Relaxed structures: P-4m2 InGaSb2(112) [zincblende (110)] on Ia-3 Gd2O3(110)

3 cells of InGaSb2(112) on 2 of Gd2O3(110), with [20-1] along [001]; the film is strained by −1.6% and −2.4% in the plane and +1.4% along its normal. The learned potential PET-MAD placed the film on the substrate, for up to three pairs of terminations. DFT then relaxed up to 6 Å on each side of the interface, with the rest of the substrate held and the rest of the film rigid, and the same atoms of each slab alone.

The strained slab of P-4m2 InGaSb2(112) [zincblende (110)] alone (30 Ga, 30 In and 60 Sb atoms), relaxed in r2SCAN+rVV10:
120
Lattice="6.1873 8.7502 0 -12.3746 8.7502 0 0 0 34.56" pbc="T T F"
Sb -3.052 4.317 6.665
Sb -9.239 13.068 6.665
Sb -3.052 13.068 6.665
Sb -8.967 8.926 6.879
Sb -2.78 8.926 6.879
Sb 3.407 8.926 6.878
In -4.25 6.663 7.548
In 1.937 6.664 7.547
In -4.25 15.414 7.547
Ga -10.442 10.957 7.634
Ga -4.255 10.957 7.634
Ga 1.932 10.957 7.634
In -1.698 4.453 9.163
In -7.885 13.203 9.162
In -1.698 13.203 9.162
Sb -0.078 2.181 9.316
Ga -7.835 8.801 9.294
Ga -1.648 8.801 9.294
Ga 4.539 8.801 9.294
Sb -6.266 10.931 9.316
Sb -0.078 10.931 9.316
Sb -6.245 6.698 9.473
Sb -0.058 6.699 9.473
Sb -6.245 15.449 9.472
Sb -9.334 8.762 11.51
Sb -3.146 8.762 11.51
Sb 3.041 8.762 11.51
In 1.469 2.299 11.64
Sb -3.083 4.535 11.64
Sb 3.104 4.535 11.64
Ga -4.696 6.624 11.64
Ga 1.492 6.624 11.64
In -4.718 11.049 11.64
In 1.469 11.049 11.64
Sb -3.083 13.285 11.64
Ga -4.696 15.374 11.64
Sb -6.237 6.583 13.791
Sb -0.049 6.583 13.791
Sb -6.237 15.333 13.791
Ga -1.622 4.466 13.878
In -7.839 8.841 13.878
In -1.651 8.841 13.878
In 4.536 8.841 13.878
Ga -7.81 13.216 13.878
Ga -1.622 13.216 13.878
Sb -0.05 2.35 13.964
Sb -6.237 11.1 13.964
Sb -0.05 11.1 13.964
Ga 1.471 2.314 16.149
Sb -3.143 4.431 16.062
Sb 3.044 4.431 16.062
In -4.745 6.689 16.149
In 1.442 6.689 16.149
Ga -4.716 11.064 16.149
Ga 1.471 11.064 16.149
Sb -3.143 13.181 16.062
In -4.745 15.439 16.149
Sb -9.331 8.948 16.236
Sb -3.144 8.948 16.236
Sb 3.044 8.948 16.236
Sb -0.049 2.279 18.333
Sb -6.237 11.029 18.333
Sb -0.049 11.029 18.333
In -1.651 4.537 18.42
Ga -7.81 8.912 18.42
Ga -1.622 8.912 18.42
Ga 4.565 8.912 18.42
In -7.839 13.287 18.42
In -1.651 13.287 18.42
Sb -6.237 6.796 18.507
Sb -0.05 6.796 18.507
Sb -6.237 15.546 18.507
Sb -9.33 8.877 20.605
Sb -3.143 8.877 20.605
Sb 3.044 8.877 20.605
In 1.442 2.385 20.692
Ga -4.716 6.76 20.692
Ga 1.471 6.76 20.692
In -4.745 11.135 20.692
In 1.442 11.135 20.692
Ga -4.716 15.51 20.692
Sb -3.143 4.644 20.778
Sb 3.044 4.644 20.778
Sb -3.144 13.394 20.778
Sb -6.237 6.725 22.876
Sb -0.049 6.725 22.876
Sb -6.237 15.475 22.876
Sb -0.05 2.491 23.049
Ga -1.622 4.608 22.963
In -7.839 8.983 22.963
In -1.651 8.983 22.963
In 4.536 8.983 22.963
Sb -6.237 11.242 23.049
Sb -0.05 11.242 23.049
Ga -7.81 13.358 22.963
Ga -1.622 13.358 22.963
Sb -3.186 4.554 25.104
Sb 3.001 4.554 25.104
Sb -3.186 13.304 25.104
Ga 1.427 2.441 25.291
In -4.833 6.805 25.339
In 1.354 6.805 25.339
Sb -9.377 9.066 25.282
Sb -3.19 9.066 25.282
Sb 2.998 9.066 25.282
Ga -4.76 11.191 25.291
Ga 1.427 11.191 25.291
In -4.833 15.555 25.339
Ga -7.356 9.04 26.944
Ga -1.168 9.04 26.944
Ga 5.019 9.04 26.944
In -1.177 4.606 27
In -7.365 13.356 27
In -1.177 13.356 27
Sb 0.266 2.34 27.698
Sb -5.921 11.09 27.698
Sb 0.266 11.09 27.698
Sb -6.136 6.934 27.877
Sb 0.052 6.934 27.877
Sb -6.136 15.684 27.877
